Relaxed crystal structures

Ge2TeSe (R-3m), relaxed in r2SCAN+rVV10:
{"group": "R-3m", "cell": {"a": 4.096, "c": 19.951}, "sites": [["Ge", "6c", 0, 0, 0.2445], ["Te", "3a", 0, 0, 0], ["Se", "3b", 0, 0, 0.5]]}

Ge3Te2Se (P3m1), relaxed in r2SCAN+rVV10:
{"group": "P3m1", "cell": {"a": 4.096, "c": 10.594}, "sites": [["Ge", "1a", 0, 0, 0], ["Ge", "1b", "1/3", "2/3", 0.3084], ["Ge", "1c", "2/3", "1/3", 0.6529], ["Te", "1a", 0, 0, 0.5114], ["Te", "1b", "1/3", "2/3", 0.8581], ["Se", "1c", "2/3", "1/3", 0.1904]]}
